Relaxed structures from a DFT study of the L12 Al3Sc(111) / 15 O atoms per nm² / L12 Al3Sc(111) junction

They can include metastable forms and reference structures, such as a clean host or a free molecule. Learned potentials proposed many of the starting structures, and made any amorphous part.

The stack (Al90O13Sc30), relaxed in r2SCAN under constraints:
133
Lattice="10.0101 0 0 -5.005 8.669 0 0 0 37" pbc="T T F"
Al 1.668 0 6.5
Sc 6.673 0 6.5
Al -0.834 1.445 6.5
Al 4.171 1.445 6.5
Sc 1.668 2.89 6.5
Al 6.673 2.89 6.5
Al -0.834 4.335 6.5
Al 4.171 4.335 6.5
Sc -3.337 5.779 6.5
Al 1.668 5.779 6.5
Al -0.834 7.224 6.5
Al 4.171 7.224 6.5
Sc 3.337 0 8.859
Al 8.342 0 8.859
Al 0.834 1.445 8.859
Al 5.839 1.445 8.859
Sc -1.668 2.89 8.859
Al 3.337 2.89 8.859
Al 0.834 4.335 8.859
Al 5.839 4.335 8.859
Al -1.668 5.779 8.859
Sc 3.337 5.779 8.859
Al -4.171 7.224 8.859
Al 0.834 7.224 8.859
Al 2.509 1.435 11.206
Al 7.505 1.445 11.219
Al -0.017 2.886 11.21
Al 2.502 4.335 11.202
Al 7.509 4.33 11.227
Al 5.006 5.78 11.23
Al -2.509 7.213 11.216
Al 2.505 7.227 11.219
Al -0.002 8.663 11.218
Sc 0 0.003 11.274
Sc 5.011 2.888 11.255
Sc -0.003 5.769 11.263
Sc 1.641 2.88 13.449
Sc 6.686 0.024 13.501
Sc -3.31 5.749 13.537
Al 4.115 4.349 13.644
Al -0.822 7.281 13.648
Al 4.149 1.441 13.682
Al 9.177 1.441 13.689
Al 6.655 2.893 13.678
Al -0.805 4.38 13.708
Al 1.712 5.806 13.658
Al 4.172 7.2 13.731
Al -3.293 8.647 13.704
Al 0.866 1.415 15.929
Al 3.302 2.83 15.939
Al 1.061 4.376 15.878
Al 5.534 4.391 15.888
Al 5.742 1.453 15.97
Al -1.609 6.01 16.017
Al -4.162 7.247 15.979
Al 0.809 7.275 15.968
Al 3.321 8.625 16.024
Sc -1.686 3.015 16.14
O -1.67 4.807 17.445
Sc 3.258 0.043 17.624
Sc 3.188 5.835 17.653
Sc 1.586 2.873 18.333
Sc 6.62 0.139 18.434
Sc 6.505 5.72 18.356
Al -1.063 4.452 19.095
O -2.535 7.339 19.233
O 4.738 0.04 19.277
O 2.445 1.297 19.274
O -0.223 2.924 19.278
O 2.426 4.497 19.266
O 4.694 5.799 19.288
O 2.441 7.13 19.295
O 7.413 1.576 19.6
O 7.292 4.365 19.703
O -0.123 5.835 19.704
O 9.884 0.017 19.83
O 4.814 2.911 19.867
Al 9.08 1.591 20.313
Al -1 7.318 20.348
Al -3.369 8.63 20.34
Al 3.971 1.368 20.383
Al 6.548 2.928 20.448
Al 3.95 4.443 20.378
Al 1.594 5.8 20.358
Al 3.984 7.17 20.377
Sc 3.181 0.005 22.792
Al 8.156 0.012 22.838
Al 5.701 1.444 22.84
Al 0.676 1.504 22.774
Al 3.147 2.906 22.807
Al 0.661 4.337 22.806
Al 5.718 4.362 22.847
Al -1.83 5.766 22.825
Sc 3.178 5.793 22.803
Al 5.708 7.202 22.78
Al 0.69 7.256 22.766
Sc 8.19 2.88 22.946
Al 4.854 0.014 25.192
Sc 9.861 0.018 25.197
Al 7.344 1.442 25.228
Al 2.348 1.461 25.188
Al -0.135 2.907 25.212
Sc 4.847 2.904 25.22
Al 2.341 4.343 25.182
Al 7.352 4.359 25.222
Sc -0.148 5.804 25.231
Al 4.854 5.795 25.194
Al -2.66 7.225 25.175
Al 2.349 7.246 25.191
Al 1.513 0.012 27.581
Sc 6.518 0.012 27.581
Al 4.015 1.457 27.581
Al 9.02 1.457 27.581
Sc 1.513 2.902 27.581
Al 6.518 2.902 27.581
Al -0.99 4.347 27.581
Al 4.015 4.347 27.581
Al 1.513 5.792 27.581
Sc 6.518 5.792 27.581
Al -0.99 7.237 27.581
Al 4.015 7.237 27.581
Sc 3.181 0.012 29.94
Al 8.186 0.012 29.94
Al 0.678 1.457 29.94
Al 5.683 1.457 29.94
Al 3.181 2.902 29.94
Sc 8.186 2.902 29.94
Al 0.678 4.347 29.94
Al 5.683 4.347 29.94
Al -1.824 5.792 29.94
Sc 3.181 5.792 29.94
Al 0.678 7.237 29.94
Al 5.683 7.237 29.94

The stack (Al90O13Sc30), relaxed in r2SCAN under constraints:
133
Lattice="10.0101 0 0 -5.005 8.669 0 0 0 37" pbc="T T F"
Al 1.668 0 6.5
Sc 6.673 0 6.5
Al -0.834 1.445 6.5
Al 4.171 1.445 6.5
Sc 1.668 2.89 6.5
Al 6.673 2.89 6.5
Al -0.834 4.335 6.5
Al 4.171 4.335 6.5
Sc -3.337 5.779 6.5
Al 1.668 5.779 6.5
Al -0.834 7.224 6.5
Al 4.171 7.224 6.5
Sc 3.337 0 8.859
Al 8.342 0 8.859
Al 0.834 1.445 8.859
Al 5.839 1.445 8.859
Sc -1.668 2.89 8.859
Al 3.337 2.89 8.859
Al 0.834 4.335 8.859
Al 5.839 4.335 8.859
Al -1.668 5.779 8.859
Sc 3.337 5.779 8.859
Al -4.171 7.224 8.859
Al 0.834 7.224 8.859
Al 2.501 1.444 11.198
Al 7.502 1.448 11.22
Al -0.021 2.89 11.216
Al 2.501 4.335 11.198
Al 7.502 4.332 11.22
Al 5.002 5.784 11.221
Al -2.506 7.223 11.219
Al 2.499 7.225 11.219
Al -0.003 8.665 11.221
Sc 10.002 0.01 11.266
Sc 4.998 2.89 11.275
Sc -0.009 5.77 11.266
Sc 6.681 0.007 13.503
Sc 1.667 2.89 13.461
Sc -3.329 5.772 13.503
Al 1.709 5.796 13.643
Al -3.296 8.653 13.643
Al -0.822 1.434 13.692
Al 4.141 1.41 13.703
Al 6.637 2.89 13.686
Al -0.822 4.346 13.692
Al 4.141 4.37 13.703
Al -0.828 7.249 13.713
Al 4.177 7.199 13.713
Al 0.996 1.428 15.931
Al 0.996 4.351 15.931
Al 5.72 1.389 15.987
Al 3.347 2.89 15.958
Al 5.72 4.391 15.987
Al -1.696 5.913 15.959
Al 0.832 7.177 16.019
Al -4.173 7.271 16.019
Al 3.309 8.535 15.959
Sc 8.319 2.89 16.131
O 0.214 2.89 16.925
Sc 3.363 5.797 17.684
Sc -1.642 8.651 17.684
Sc 6.747 0.08 18.43
Sc -3.264 5.699 18.43
Sc 1.617 2.89 18.483
O 4.888 0.004 19.318
O 2.607 1.302 19.321
O 2.607 4.477 19.321
O 4.888 5.775 19.318
O 2.62 7.104 19.316
O -2.386 7.344 19.316
O 7.584 1.487 19.559
O -2.426 4.293 19.559
O 0.055 2.89 19.717
O 5.031 2.89 19.895
O 0.046 5.788 19.902
O -4.959 8.661 19.902
Al 4.153 1.364 20.41
Al 6.797 2.89 20.409
Al 4.153 4.416 20.41
Al 1.803 5.798 20.415
Al 4.167 7.138 20.408
Al -0.838 7.31 20.408
Al -3.202 8.65 20.415
Al -0.842 1.505 20.456
Al -0.842 4.274 20.456
Sc 3.365 5.781 22.85
Sc -1.64 8.667 22.85
Al 8.352 0.009 22.883
Al 5.877 1.433 22.88
Al 0.863 1.464 22.901
Al 3.328 2.89 22.851
Al 0.863 4.315 22.901
Al 5.877 4.346 22.88
Al -1.658 5.771 22.883
Al -4.129 7.201 22.856
Al 0.876 7.248 22.856
Sc -1.652 2.89 22.951
Al 5.036 0.002 25.244
Al 2.523 1.451 25.245
Al 2.523 4.328 25.245
Al 5.036 5.777 25.244
Al -2.479 7.218 25.244
Al 2.526 7.23 25.244
Al 7.525 1.433 25.265
Al 0.035 2.89 25.27
Sc 5.026 2.89 25.277
Al -2.485 4.347 25.265
Sc 0.027 5.785 25.283
Sc -4.978 8.663 25.283
Al 1.694 0 27.638
Sc 6.699 0 27.638
Al -0.808 1.445 27.638
Al 4.197 1.445 27.638
Sc 1.694 2.89 27.638
Al 6.699 2.89 27.638
Al -0.808 4.335 27.638
Al 4.197 4.335 27.638
Sc -3.311 5.779 27.638
Al 1.694 5.779 27.638
Al -0.808 7.224 27.638
Al 4.197 7.224 27.638
Sc 3.362 0 29.998
Al 8.368 0 29.998
Al 0.86 1.445 29.998
Al 5.865 1.445 29.998
Sc -1.643 2.89 29.998
Al 3.362 2.89 29.998
Al 0.86 4.335 29.998
Al 5.865 4.335 29.998
Al -1.643 5.779 29.998
Sc 3.362 5.779 29.998
Al -4.145 7.224 29.998
Al 0.86 7.224 29.998

The stack (Al90O13Sc30), relaxed in r2SCAN under constraints:
133
Lattice="10.0101 0 0 -5.005 8.669 0 0 0 37" pbc="T T F"
Al 1.668 0 6.5
Sc 6.673 0 6.5
Al -0.834 1.445 6.5
Al 4.171 1.445 6.5
Sc 1.668 2.89 6.5
Al 6.673 2.89 6.5
Al -0.834 4.335 6.5
Al 4.171 4.335 6.5
Sc -3.337 5.779 6.5
Al 1.668 5.779 6.5
Al -0.834 7.224 6.5
Al 4.171 7.224 6.5
Sc 3.337 0 8.859
Al 8.342 0 8.859
Al 0.834 1.445 8.859
Al 5.839 1.445 8.859
Sc -1.668 2.89 8.859
Al 3.337 2.89 8.859
Al 0.834 4.335 8.859
Al 5.839 4.335 8.859
Al -1.668 5.779 8.859
Sc 3.337 5.779 8.859
Al -4.171 7.224 8.859
Al 0.834 7.224 8.859
Sc 0.006 0.006 11.221
Al 4.995 0.002 11.228
Al 2.506 1.448 11.231
Al 7.516 1.453 11.216
Al -0.003 2.895 11.228
Al 2.504 4.333 11.232
Al 7.504 4.335 11.228
Sc -0.009 5.787 11.243
Al 5.005 5.781 11.24
Al -2.502 7.23 11.237
Al 2.5 7.227 11.218
Sc 5.008 2.888 11.25
Sc 6.666 0.036 13.517
Al 9.19 1.401 13.617
Sc 1.663 2.872 13.556
Al 6.651 2.905 13.647
Al -0.81 4.315 13.606
Sc -3.3 5.779 13.572
Al 1.703 5.777 13.636
Al 4.148 7.216 13.613
Al -3.342 8.653 13.63
Al 4.174 1.459 13.669
Al 4.164 4.348 13.708
Al -0.793 7.184 13.698
Al 0.871 1.446 15.925
Al 1.057 7.185 15.896
Al 5.622 7.172 15.874
Al 3.308 8.617 15.941
Al 5.843 1.398 15.981
Sc 8.354 2.849 16.028
Al 3.312 2.952 16.04
Al 0.915 4.382 15.973
Al 5.803 4.374 16
Al -1.722 5.683 16.002
Sc -1.669 8.57 16.12
O -1.763 6.799 17.476
Sc 3.44 5.783 17.677
Sc -0.015 0.153 18.365
Sc 0.095 5.873 18.413
Sc 5.108 2.836 18.49
Al -2.334 7.195 19.12
O 1.824 0.051 19.281
O 4.197 4.505 19.315
O 1.937 5.832 19.312
O 4.2 7.143 19.277
O -0.753 1.569 19.521
O 6.801 2.937 19.536
O -0.766 4.394 19.469
O 4.223 1.402 19.61
O -0.671 7.297 19.704
O -3.26 5.816 19.755
O 6.817 0.052 19.908
O 1.768 2.953 19.87
Al 2.557 1.369 20.311
Al 0.002 3.003 20.345
Al 7.668 1.596 20.399
Al -2.363 4.331 20.35
Al 2.66 4.463 20.398
Al 5.034 5.849 20.374
Al 2.677 7.191 20.39
Al 5.079 0.049 20.461
Al 0.957 1.48 22.836
Al 0.93 4.425 22.844
Al 5.96 4.387 22.831
Sc 3.46 5.85 22.837
Al -4.038 7.309 22.846
Al 8.488 0.076 22.867
Al 5.949 1.528 22.897
Sc -1.547 2.967 22.901
Al 3.492 2.96 22.879
Al -1.545 5.866 22.881
Al 0.916 7.276 22.883
Sc 3.453 0.092 22.985
Al -0.71 4.416 25.241
Al 4.292 4.399 25.239
Al 1.787 5.845 25.243
Al 4.295 7.296 25.231
Al 1.772 0.067 25.261
Sc 6.795 0.065 25.28
Al -0.714 1.512 25.253
Al 4.302 1.528 25.277
Sc 1.788 2.954 25.26
Al 6.789 2.959 25.257
Sc -3.224 5.842 25.291
Al -0.715 7.285 25.271
Sc 0.122 0.071 27.638
Al 5.127 0.071 27.638
Al 2.624 1.516 27.638
Al 7.629 1.516 27.638
Al 0.122 2.96 27.638
Sc 5.127 2.96 27.638
Al -2.381 4.405 27.638
Al 2.624 4.405 27.638
Sc 0.121 5.85 27.638
Al 5.127 5.85 27.638
Al -2.381 7.295 27.638
Al 2.624 7.295 27.638
Sc 3.458 0.071 29.997
Al 8.463 0.071 29.997
Al 0.956 1.516 29.997
Al 5.961 1.516 29.997
Sc -1.547 2.96 29.997
Al 3.458 2.96 29.997
Al 0.956 4.405 29.997
Al 5.961 4.405 29.997
Al -1.547 5.85 29.997
Sc 3.458 5.85 29.997
Al -4.049 7.295 29.997
Al 0.956 7.295 29.997

The stack (Al90O13Sc30), relaxed in r2SCAN under constraints:
133
Lattice="10.0101 0 0 -5.005 8.669 0 0 0 37" pbc="T T F"
Al 1.668 0 6.5
Sc 6.673 0 6.5
Al -0.834 1.445 6.5
Al 4.171 1.445 6.5
Sc 1.668 2.89 6.5
Al 6.673 2.89 6.5
Al -0.834 4.335 6.5
Al 4.171 4.335 6.5
Sc -3.337 5.779 6.5
Al 1.668 5.779 6.5
Al -0.834 7.224 6.5
Al 4.171 7.224 6.5
Sc 3.337 0 8.859
Al 8.342 0 8.859
Al 0.834 1.445 8.859
Al 5.839 1.445 8.859
Sc -1.668 2.89 8.859
Al 3.337 2.89 8.859
Al 0.834 4.335 8.859
Al 5.839 4.335 8.859
Al -1.668 5.779 8.859
Sc 3.337 5.779 8.859
Al -4.171 7.224 8.859
Al 0.834 7.224 8.859
Sc 0.003 0.004 11.233
Al 4.999 0.001 11.218
Al 2.505 1.443 11.227
Al 7.516 1.453 11.23
Al -0.003 2.895 11.239
Sc 5.005 2.886 11.231
Al -2.504 4.336 11.237
Al 2.504 4.337 11.23
Sc -0.001 5.787 11.233
Al 5.002 5.78 11.234
Al -2.502 7.231 11.229
Al 2.506 7.225 11.223
Sc 1.691 2.865 13.548
Sc 1.631 8.664 13.526
Al 4.178 1.465 13.618
Sc -3.327 5.817 13.552
Al 4.151 7.214 13.642
Al 1.625 0.006 13.658
Al 9.154 1.436 13.687
Al 6.687 2.906 13.668
Al -0.827 4.317 13.675
Al 4.18 4.347 13.679
Al 1.691 5.757 13.659
Al -0.813 7.185 13.652
Al 5.923 1.523 15.935
Al 0.951 7.173 15.924
Al 8.291 0 16.002
Al 0.822 1.528 15.976
Al 3.32 3.018 16.009
Al 0.849 4.328 15.976
Al 5.832 4.41 15.982
Al -1.677 5.707 15.972
Al 5.795 7.199 16.005
Sc 3.374 0.015 16.054
O 7.455 1.358 16.933
Sc -1.61 2.955 17.664
Sc 3.361 5.841 17.65
Sc 0.167 0.054 18.427
Sc 4.982 2.932 18.423
Sc -0.001 5.905 18.402
O -0.839 1.643 19.296
O 6.862 2.969 19.296
O -0.862 4.283 19.319
O 4.131 4.544 19.31
O 1.862 5.855 19.281
O 4.143 7.162 19.287
O 4.204 1.485 19.538
O -0.802 7.332 19.526
O 1.773 0.07 19.556
O 6.733 0.07 19.866
O 1.714 2.972 19.881
O -3.296 5.844 19.879
Al 4.973 0.071 20.378
Al 2.603 1.45 20.396
Al 7.61 1.596 20.356
Al -0.046 2.963 20.386
Al -2.419 4.317 20.384
Al 2.579 4.502 20.389
Al 4.955 5.853 20.384
Al 2.602 7.217 20.373
Al -2.398 7.36 20.393
Al 8.419 0.072 22.821
Al 0.879 1.495 22.85
Al 5.875 1.526 22.845
Sc -1.623 2.957 22.824
Al 0.865 4.429 22.825
Al 5.871 4.379 22.823
Al -1.603 5.855 22.849
Sc 3.381 5.852 22.821
Al -4.126 7.315 22.849
Al 0.868 7.284 22.845
Sc 3.387 0.07 22.901
Al 3.403 2.954 22.851
Al 1.706 0.07 25.227
Sc 6.725 0.07 25.242
Al -0.782 1.508 25.208
Al 4.225 1.526 25.225
Sc 1.714 2.964 25.244
Al 6.714 2.958 25.209
Al -0.785 4.411 25.209
Al 4.221 4.398 25.208
Sc -3.291 5.846 25.243
Al 1.709 5.851 25.209
Al -0.781 7.284 25.225
Al 4.223 7.302 25.207
Sc 0.047 0.07 27.6
Al 5.052 0.07 27.6
Al 2.55 1.515 27.6
Al 7.555 1.515 27.6
Al 0.047 2.96 27.6
Sc 5.052 2.96 27.6
Al -2.455 4.405 27.6
Al 2.55 4.405 27.6
Sc 0.047 5.85 27.6
Al 5.052 5.85 27.6
Al -2.455 7.294 27.6
Al 2.55 7.294 27.6
Sc 3.384 0.07 29.96
Al 8.389 0.07 29.96
Al 0.881 1.515 29.96
Al 5.886 1.515 29.96
Sc -1.621 2.96 29.96
Al 3.384 2.96 29.96
Al 0.881 4.405 29.96
Al 5.886 4.405 29.96
Al -1.621 5.85 29.96
Sc 3.384 5.85 29.96
Al -4.124 7.294 29.96
Al 0.881 7.294 29.96

The stack (Al90O13Sc30), relaxed in r2SCAN under constraints:
133
Lattice="10.0101 0 0 -5.005 8.669 0 0 0 37" pbc="T T F"
Al 1.668 0 6.5
Sc 6.673 0 6.5
Al -0.834 1.445 6.5
Al 4.171 1.445 6.5
Sc 1.668 2.89 6.5
Al 6.673 2.89 6.5
Al -0.834 4.335 6.5
Al 4.171 4.335 6.5
Sc -3.337 5.779 6.5
Al 1.668 5.779 6.5
Al -0.834 7.224 6.5
Al 4.171 7.224 6.5
Sc 3.337 0 8.859
Al 8.342 0 8.859
Al 0.834 1.445 8.859
Al 5.839 1.445 8.859
Sc -1.668 2.89 8.859
Al 3.337 2.89 8.859
Al 0.834 4.335 8.859
Al 5.839 4.335 8.859
Al -1.668 5.779 8.859
Sc 3.337 5.779 8.859
Al -4.171 7.224 8.859
Al 0.834 7.224 8.859
Al 4.994 0 11.241
Sc 10.009 0 11.22
Al 2.508 1.433 11.243
Al 7.512 1.457 11.243
Al -0.01 2.89 11.24
Sc 5.004 2.889 11.221
Al 2.508 4.346 11.243
Al 7.512 4.324 11.246
Sc -0.001 5.779 11.22
Al 4.995 5.779 11.244
Al -2.499 7.232 11.244
Al 2.507 7.214 11.242
Sc 6.671 0.003 13.607
Al 4.159 1.424 13.618
Al -0.845 1.467 13.613
Sc 1.672 2.89 13.607
Al 6.696 2.892 13.62
Al -0.846 4.314 13.618
Al 4.161 4.355 13.622
Al 1.693 5.781 13.611
Sc 6.671 5.775 13.619
Al -0.849 7.244 13.616
Al 4.159 7.203 13.618
Al -3.313 8.666 13.614
Al 8.252 0.013 16.023
Al 5.885 1.373 16.034
Al 0.893 1.521 16.023
Al 3.251 2.894 16.034
Al 0.89 4.263 16.023
Al -1.761 5.772 16.044
Al 5.878 7.141 16.044
Al 0.869 7.314 16.023
Al 5.886 4.417 16.069
O 0.001 0.006 16.565
O 5.006 2.891 16.582
O 0.004 5.783 16.565
O 5.164 0.006 17.121
O 7.43 1.315 17.113
O 2.428 1.586 17.12
O 0.174 2.892 17.098
O 2.428 4.202 17.113
O -2.574 4.468 17.143
O 5.155 5.785 17.144
O -2.577 7.097 17.102
O 2.417 7.377 17.096
Sc -1.619 2.874 18.005
Sc 3.297 5.814 18.006
Sc -1.671 8.666 18.017
Sc 6.659 0.008 18.774
Sc 1.681 2.882 18.776
Sc -3.329 5.797 18.803
O 5.775 4.223 19.677
Al -0.806 1.448 20.386
Al 4.131 1.381 20.449
Al 6.674 2.8 20.432
Al -0.774 4.312 20.402
Al 4.093 4.297 20.436
Al 1.65 5.804 20.383
Al -0.852 7.227 20.414
Al 4.118 7.262 20.404
Al -3.33 8.656 20.411
Al 8.297 0.009 22.649
Al 0.851 4.309 22.65
Al 5.817 1.434 22.698
Al 0.829 1.451 22.679
Al 3.326 2.874 22.695
Al -1.705 5.761 22.663
Al 0.829 7.231 22.677
Al 5.828 7.191 22.663
Al 5.835 4.343 22.82
Sc 8.327 2.892 22.894
Sc 3.333 5.776 22.895
Sc -1.69 8.648 22.92
Sc -0.019 5.763 25.117
Sc 4.983 8.654 25.116
Al 2.476 1.43 25.174
Al 7.487 1.432 25.171
Al -0.014 2.876 25.167
Sc 4.979 2.864 25.162
Al 2.484 4.321 25.17
Al 7.487 4.318 25.181
Al 4.984 5.763 25.182
Al -2.529 7.199 25.17
Al 2.48 7.214 25.166
Al -0.017 8.648 25.175
Al 4.149 1.432 27.531
Al 9.154 1.432 27.531
Sc 1.647 2.877 27.531
Al 6.652 2.877 27.531
Al -0.856 4.322 27.531
Al 4.149 4.322 27.531
Al 1.647 5.766 27.531
Sc 6.652 5.766 27.531
Al -0.856 7.211 27.531
Al 4.149 7.211 27.531
Al -3.358 8.656 27.531
Sc 1.647 8.656 27.531
Al 0.813 1.432 29.891
Al 5.818 1.432 29.891
Al 3.315 2.877 29.891
Sc 8.32 2.877 29.891
Al 0.813 4.322 29.891
Al 5.818 4.322 29.891
Al -1.69 5.766 29.891
Sc 3.315 5.766 29.891
Al 0.813 7.211 29.891
Al 5.818 7.211 29.891
Sc -1.69 8.656 29.891
Al 3.315 8.656 29.891

One of the parted halves (Al45O13Sc15), relaxed in r2SCAN with the first 24 atoms held:
73
Lattice="10.0101 0 0 -5.005 8.669 0 0 0 37" pbc="T T F"
Al 1.668 0 6.5
Sc 6.673 0 6.5
Al -0.834 1.445 6.5
Al 4.171 1.445 6.5
Sc 1.668 2.89 6.5
Al 6.673 2.89 6.5
Al -0.834 4.335 6.5
Al 4.171 4.335 6.5
Sc -3.337 5.779 6.5
Al 1.668 5.779 6.5
Al -0.834 7.224 6.5
Al 4.171 7.224 6.5
Sc 3.337 0 8.859
Al 8.342 0 8.859
Al 0.834 1.445 8.859
Al 5.839 1.445 8.859
Sc -1.668 2.89 8.859
Al 3.337 2.89 8.859
Al 0.834 4.335 8.859
Al 5.839 4.335 8.859
Al -1.668 5.779 8.859
Sc 3.337 5.779 8.859
Al -4.171 7.224 8.859
Al 0.834 7.224 8.859
Al 2.503 1.433 11.227
Al -0.026 2.879 11.242
Sc 5.006 2.888 11.217
Al 2.506 4.348 11.195
Al 7.501 4.33 11.242
Sc -0.012 5.77 11.246
Al 4.998 5.781 11.233
Al 2.5 7.221 11.241
Al 0 8.663 11.248
Sc 4.998 8.658 11.22
Al 7.506 1.437 11.255
Al -2.499 7.229 11.259
Sc 1.676 2.939 13.501
Al 4.195 4.308 13.538
Al 1.645 5.798 13.531
Al 1.686 0.022 13.639
Al 4.143 1.432 13.605
Al 6.713 2.881 13.626
Sc -3.331 5.781 13.62
Al 4.197 7.266 13.637
Sc 6.674 0.001 13.657
Al -0.82 1.454 13.667
Al -0.827 4.286 13.725
Al -0.85 7.259 13.686
Al 3.342 2.615 15.96
Sc 3.254 5.669 15.976
Al 5.918 4.321 16.065
Al -1.81 5.769 16.123
Al 8.257 0.017 16.176
Al 5.874 1.255 16.205
Al 0.577 4.068 16.193
Al -4.125 7.156 16.191
Al 0.734 7.29 16.219
O 5.03 2.809 16.649
O 2.32 3.979 16.554
O -0.07 5.698 16.73
O 2.504 1.307 16.765
O 4.958 8.625 16.811
O 5.03 5.687 16.851
O 2.416 7.215 16.877
O 7.459 4.336 17.078
O -2.559 7.091 17.113
O 7.455 1.34 17.186
O 0.036 8.639 17.203
O 0.044 2.804 17.454
Al 0.934 1.25 17.596
Sc 8.183 2.875 18.035
Sc -1.808 8.612 18.094
O 1.649 0.625 19.04

One of the parted halves (Al45O13Sc16), relaxed in r2SCAN with the first 24 atoms held:
74
Lattice="10.0101 0 0 -5.005 8.669 0 0 0 37" pbc="T T F"
Al 1.668 0 6.5
Sc 6.673 0 6.5
Al -0.834 1.445 6.5
Al 4.171 1.445 6.5
Sc 1.668 2.89 6.5
Al 6.673 2.89 6.5
Al -0.834 4.335 6.5
Al 4.171 4.335 6.5
Sc -3.337 5.779 6.5
Al 1.668 5.779 6.5
Al -0.834 7.224 6.5
Al 4.171 7.224 6.5
Sc 3.337 0 8.859
Al 8.342 0 8.859
Al 0.834 1.445 8.859
Al 5.839 1.445 8.859
Sc -1.668 2.89 8.859
Al 3.337 2.89 8.859
Al 0.834 4.335 8.859
Al 5.839 4.335 8.859
Al -1.668 5.779 8.859
Sc 3.337 5.779 8.859
Al -4.171 7.224 8.859
Al 0.834 7.224 8.859
Sc 0.016 0.003 11.246
Al 5.018 0.006 11.242
Al 2.505 1.45 11.247
Sc 5.003 2.89 11.212
Al -2.492 4.319 11.217
Al 2.499 4.339 11.246
Sc -0.002 5.781 11.221
Al 4.992 5.782 11.217
Al -2.491 7.244 11.216
Al 7.517 1.442 11.262
Al 0.002 2.886 11.251
Al 2.505 7.221 11.265
Sc -3.322 5.811 13.518
Al 1.66 0.019 13.65
Al 4.167 1.482 13.584
Al 6.705 2.895 13.585
Al -0.84 4.298 13.594
Al 4.145 4.359 13.582
Al 1.697 5.758 13.645
Al -0.823 7.195 13.558
Al 4.144 7.205 13.616
Al 9.16 1.462 13.683
Sc 1.664 2.886 13.666
Sc 1.625 8.667 13.687
Al 5.875 4.404 15.843
Al 6.023 1.525 16.012
Al -1.695 5.696 15.955
Al 1.071 7.102 16.017
Al -4.13 7.174 15.97
Sc -1.61 8.615 15.994
Al 0.862 1.543 16.245
Al 3.273 2.957 16.204
Al 8.232 0.028 16.32
Al 0.941 4.19 16.284
O 5.047 2.956 16.616
O 0.023 5.719 16.657
O 4.999 8.647 16.696
O 2.556 1.457 16.945
O 7.422 4.386 16.853
O 5.15 5.753 16.863
O -2.52 7.043 17.018
O 7.423 1.416 17.167
O 0.073 2.877 17.206
O 2.533 4.285 17.186
O 2.486 7.27 17.155
Sc -1.74 3.03 18.078
Sc 3.537 5.79 18.076
Sc 6.606 5.61 18.62
O -2.361 4.219 19.433
O 4.879 5.824 19.434

One of the parted halves (Al45O13Sc15), relaxed in r2SCAN with the first 24 atoms held:
73
Lattice="10.0101 0 0 -5.005 8.669 0 0 0 37" pbc="T T F"
Al 1.668 0 6.5
Sc 6.673 0 6.5
Al -0.834 1.445 6.5
Al 4.171 1.445 6.5
Sc 1.668 2.89 6.5
Al 6.673 2.89 6.5
Al -0.834 4.335 6.5
Al 4.171 4.335 6.5
Sc -3.337 5.779 6.5
Al 1.668 5.779 6.5
Al -0.834 7.224 6.5
Al 4.171 7.224 6.5
Sc 3.337 0 8.859
Al 8.342 0 8.859
Al 0.834 1.445 8.859
Al 5.839 1.445 8.859
Sc -1.668 2.89 8.859
Al 3.337 2.89 8.859
Al 0.834 4.335 8.859
Al 5.839 4.335 8.859
Al -1.668 5.779 8.859
Sc 3.337 5.779 8.859
Al -4.171 7.224 8.859
Al 0.834 7.224 8.859
Al 2.514 1.44 11.226
Al 7.512 1.454 11.234
Al -0.011 2.895 11.194
Sc 5.02 2.891 11.221
Al -2.497 4.336 11.242
Al 2.526 4.353 11.243
Sc 0.016 5.787 11.246
Al -2.494 7.224 11.249
Al 2.511 7.227 11.243
Sc -5.003 8.667 11.218
Al 5.001 0.001 11.258
Al 5.015 5.777 11.254
Al 9.189 1.414 13.539
Sc 1.623 2.909 13.502
Al -0.835 4.367 13.53
Al 1.697 0.02 13.605
Al 4.147 1.442 13.641
Al 6.628 2.891 13.639
Al 4.161 7.187 13.628
Sc 1.667 8.668 13.62
Al 4.159 4.331 13.667
Sc -3.335 5.782 13.657
Al 1.708 5.752 13.723
Al -0.852 7.256 13.685
Al 1.079 1.307 15.962
Sc -1.521 2.912 15.975
Al 0.923 7.347 16.124
Al 3.318 8.599 16.064
Al 5.885 1.376 16.192
Al 1.204 4.431 16.194
Al 5.878 4.422 16.178
Al -1.665 5.904 16.22
Al -4.017 7.105 16.207
O 0.41 2.876 16.551
O 0.114 5.805 16.732
O -4.939 8.612 16.651
O 2.631 1.381 16.766
O 7.585 1.383 16.849
O 5.077 2.913 16.812
O -2.44 4.41 16.879
O 2.536 7.271 17.075
O 0.154 8.657 17.115
O 5.133 5.778 17.19
O -2.485 7.185 17.201
O 2.565 4.26 17.454
Al 3.466 2.712 17.598
Sc 3.439 5.916 18.037
Sc 3.465 0.098 18.095
O 3.649 1.78 19.041
